Relaxed surfaces of Zn3HgSb8 (P21)

Miller indices refer to the conventional cell with roughly a = 6.0 Å, b = 6.0 Å, c = 21.3 Å, beta = 90.2°. A slab's termination, or an adsorbate's site, needn't be the most stable one. Unless it was free, the lattice is the bulk crystal's, which may come from another functional.

A (001) slab (2 Hg, 16 Sb and 6 Zn atoms), relaxed in r2SCAN+rVV10 with the first 12 atoms held:
24
Lattice="5.9816 0 0 0 5.9613 0 0 0 33.4306" pbc="T T F"
Hg 2.273 3.854 12.433
Sb 0.355 1.872 12.484
Sb 4.301 2.84 14.124
Sb 1.496 5.881 14.174
Zn 3.507 0.859 15.652
Sb 5.368 4.918 15.742
Sb 2.378 1.949 17.759
Zn 0.506 3.838 17.864
Sb 4.513 2.848 19.343
Sb 1.319 5.829 19.38
Zn 5.327 0.857 20.86
Sb 3.454 4.93 20.965
Sb 2.639 1.844 6.889
Zn 0.915 3.625 7.696
Sb 1.444 0.01 8.731
Sb 4.566 2.87 8.653
Zn 5.398 0.926 10.222
Sb 3.556 4.985 10.266
Sb 0.461 1.933 22.986
Zn 2.309 3.849 23.068
Sb 4.391 3.009 24.551
Sb 1.467 5.78 24.622
Hg 3.88 0.596 25.779
Sb 5.698 4.637 26.472

A (001) slab (2 Hg, 16 Sb and 6 Zn atoms), relaxed in r2SCAN+rVV10 with the first 12 atoms held:
24
Lattice="5.9816 0 0 0 5.9613 0 0 0 33.5792" pbc="T T F"
Sb 0.614 1.938 12.362
Zn 2.474 3.84 12.452
Sb 4.486 2.9 13.931
Sb 1.681 5.82 13.981
Sb 5.626 4.852 15.62
Hg 3.708 0.873 15.672
Sb 2.447 2.028 17.837
Zn 0.592 3.913 17.88
Sb 4.608 2.923 19.375
Sb 1.374 5.904 19.426
Zn 5.39 0.933 20.922
Sb 3.535 5.009 20.965
Sb 2.698 1.786 6.927
Zn 0.965 3.558 7.725
Sb 4.614 2.821 8.695
Sb 1.509 5.899 8.756
Zn 5.467 0.868 10.237
Sb 3.602 4.925 10.341
Hg 2.225 3.885 23.119
Sb 0.343 1.863 23.194
Sb 4.324 2.921 24.813
Sb 1.449 5.861 24.918
Zn 3.825 0.582 25.85
Sb 5.536 4.748 26.65

A (102) slab (4 Hg, 32 Sb and 12 Zn atoms), relaxed in r2SCAN+rVV10:
48
Lattice="5.9613 0 0 0 24.5167 0 0 0 24.2103" pbc="T T F"
Sb 2.96 15.906 7.8
Sb 2.921 4.028 7.869
Sb 0.517 10.256 7.998
Sb 0.333 22.497 7.956
Sb 4.062 11.797 8.146
Sb 3.882 24.032 8.114
Zn 5.139 20.242 8.182
Zn 5.134 8.136 8.282
Hg 4.815 2.076 8.647
Zn 4.827 14.238 8.701
Sb 3.885 18.217 9.086
Sb 3.845 6.222 9.34
Sb 1.142 3.112 9.91
Sb 1.096 15.133 9.855
Sb 1.145 9.742 10.713
Hg 1.972 19.501 10.667
Sb 1 22.061 10.668
Sb 3.306 11.617 10.84
Sb 3.177 23.894 10.833
Zn 2.002 7.292 10.904
Sb 0.015 17.514 10.864
Sb 0.105 5.481 10.971
Zn 2.116 1.6 11.849
Zn 2.256 13.836 11.859
Zn 5.236 10.68 12.351
Zn 5.096 22.916 12.361
Sb 3.086 19.035 13.239
Sb 2.995 7.003 13.346
Zn 4.983 17.225 13.307
Sb 0.197 0.622 13.377
Sb 0.326 12.899 13.37
Sb 3.981 2.455 13.542
Hg 4.953 5.016 13.544
Sb 4.126 14.775 13.498
Sb 4.123 21.405 14.3
Sb 4.076 9.384 14.356
Sb 0.865 18.295 14.87
Sb 0.904 6.299 15.124
Zn 1.847 10.279 15.51
Hg 1.834 22.441 15.563
Zn 2.153 16.381 15.928
Zn 2.159 4.275 16.028
Sb 0.901 0.484 16.096
Sb 1.081 12.72 16.064
Sb 3.497 14.261 16.212
Sb 3.314 2.019 16.254
Sb 5.901 20.489 16.341
Sb 5.94 8.611 16.41

A (103) slab (6 Hg, 48 Sb and 18 Zn atoms), relaxed in r2SCAN+rVV10 with the first 28 atoms held:
72
Lattice="5.9613 0 0 0 27.9599 0 0 0 28.0683" pbc="T T F"
Zn 2.121 3.028 11.424
Sb 3.122 14.998 11.7
Sb 0.141 1.349 11.808
Zn 5.102 13.319 12.084
Sb 4.09 17.566 12.191
Zn 5.104 6.656 12.281
Sb 4.012 10.983 12.587
Sb 0.133 9.062 12.829
Sb 3.038 23.219 12.97
Sb 0.952 21.313 13.181
Zn 2.048 25.631 13.501
Sb 1.043 14.455 13.561
Hg 2.108 18.846 13.62
Sb 3.061 3.202 13.914
Sb 0.08 17.016 14.154
Hg 5.088 1.372 14.448
Sb 4.024 5.763 14.507
Zn 5.029 22.547 14.567
Sb 3.933 26.865 14.888
Sb 0.058 24.958 15.098
Sb 3.113 11.156 15.24
Sb 1.032 9.235 15.482
Zn 2.123 13.562 15.787
Sb 1.109 2.652 15.877
Zn 2.121 6.898 15.984
Sb 3.122 18.869 16.26
Sb 0.141 5.22 16.368
Zn 5.102 17.19 16.645
Sb 3 11.003 6.886
Sb 4.317 13.453 7.311
Sb 4.009 6.989 7.998
Zn 4.813 9.492 8.042
Sb 0.497 5.5 8.116
Sb 3.283 18.921 8.254
Zn 5.15 3.424 8.643
Hg 2.261 14.507 8.731
Sb 1.095 10.535 8.995
Sb 2.852 27.254 9.025
Sb 1.473 17.13 9.302
Zn 2.363 21.011 9.438
Sb 0.039 13.052 9.572
Sb 3.892 1.702 10.027
Zn 5.239 18.442 9.994
Hg 4.813 25.663 10.178
Sb 3.962 22.955 10.309
Sb 0.005 20.967 10.597
Sb 3.19 7.293 10.659
Sb 1.07 5.385 10.897
Zn 2.133 9.674 11.223
Sb 1.153 26.759 11.277
Zn 5.113 10.544 16.845
Sb 4.134 21.419 16.791
Sb 4.051 14.833 17.172
Sb 0.209 12.925 17.409
Sb 2.986 27.211 17.471
Sb 0.982 25.223 17.759
Hg 1.832 22.514 17.89
Sb 0.912 18.516 18.041
Zn 2.259 1.776 18.075
Sb 3.019 7.166 18.496
Zn 5.343 27.167 18.63
Sb 4.454 3.088 18.766
Sb 5.833 20.923 19.044
Sb 4.075 9.683 19.073
Hg 5.241 5.711 19.337
Zn 2.17 16.794 19.425
Sb 0.303 1.297 19.814
Zn 1.832 10.726 20.027
Sb 3.478 14.718 19.952
Sb 1.028 13.229 20.07
Sb 1.336 6.765 20.757
Sb 0.019 9.215 21.183
